Relaxed structures: In0.3125Ga0.6875As0.75Sb0.25/In0.125Al0.75Ga0.125As0.6875Sb0.3125 on InP(001)

Each layer is strained to the substrate's lattice, and an alloy is one quasirandom cell.

A superlattice of the two layers (Al19As33Ga18In11Sb15), relaxed in r2SCAN:
96
Lattice="8.3226 0 0 0 8.3226 0 0 0 35.2956" pbc="T T T"
Ga 4.17 0.007 0.67
In 8.29 0.068 0.68
Ga 0.109 4.098 0.677
Ga 4.047 4.143 0.74
As 2.188 0.03 2.07
As 2.07 4.108 2.155
Sb 6.242 4.212 2.18
As 6.108 8.27 2.163
In 2.181 6.274 3.619
In 2.132 2.02 3.747
Ga 6.12 6.359 3.686
In 6.196 1.969 3.809
Sb 8.241 6.393 5.181
As 0.018 1.888 5.281
As 4.228 6.298 5.267
As 4.149 2.048 5.409
In 8.31 4.076 6.642
Ga 4.182 4.202 6.608
Ga 4.166 8.312 6.798
Ga 0.001 0.046 6.88
As 2.099 0.003 8.215
As 6.228 0.012 8.235
Sb 2.187 4.174 8.262
Sb 6.14 4.16 8.288
Ga 2.127 1.972 9.7
Ga 6.197 1.979 9.715
Ga 2.111 6.364 9.689
Ga 6.213 6.351 9.704
As 8.321 2.098 11.013
As 0.009 6.23 10.995
As 4.165 1.996 11.119
As 4.152 6.324 11.107
Ga 0.051 4.177 12.352
Ga 4.109 4.154 12.354
Ga 4.166 0.002 12.581
In 8.293 8.308 12.592
As 2.089 4.142 13.727
Sb 6.228 4.229 13.892
As 2.181 0.019 13.981
As 6.117 8.253 14.078
In 2.186 6.159 15.379
In 2.097 2.163 15.453
Ga 6.11 6.283 15.516
In 6.224 2.045 15.601
Sb 8.267 6.218 16.979
As 0.049 2.116 17.092
As 4.109 2.13 17.119
As 4.195 6.192 17.063
Al 4.059 0.002 18.348
Al 0.112 0.077 18.425
Al 0.001 4.092 18.536
Al 4.161 4.153 18.515
As 2.106 0.015 19.833
Sb 6.223 0.013 19.841
As 6.247 4.113 19.901
As 2.078 4.151 19.902
Ga 2.09 6.277 21.215
Al 2.031 2.048 21.276
Al 6.221 6.137 21.288
Al 6.319 2.145 21.378
As 0.032 1.963 22.735
Sb 0.023 6.336 22.785
Sb 4.151 2.073 22.853
Sb 4.125 6.253 22.868
In 0.086 4.049 24.299
Al 8.313 0.112 24.376
Al 4.048 4.148 24.417
Al 4.179 0.021 24.481
As 2.06 0.115 25.761
As 6.268 0.025 25.855
As 2.14 4.045 25.881
Sb 6.18 4.163 25.931
Al 2.093 2.054 27.277
In 2.08 6.264 27.253
Al 6.238 1.97 27.375
Ga 6.252 6.358 27.359
As 4.131 2.042 28.69
As 0.037 2.068 28.671
As 4.226 6.273 28.789
As 8.266 6.256 28.766
Al 0.091 0.019 30.057
Al 4.072 0.032 30.112
Al 0 4.143 30.061
Al 4.167 4.121 30.065
As 2.08 4.143 31.426
As 6.249 4.103 31.429
As 2.057 0.026 31.513
Sb 6.267 0.035 31.566
Ga 2.092 6.224 32.802
Al 1.996 2.11 32.895
Al 6.227 6.077 32.879
Al 6.358 2.228 33.019
Sb 4.148 2.111 34.437
As 0.045 2.195 34.417
Sb 0.032 6.142 34.376
Sb 4.126 6.203 34.442
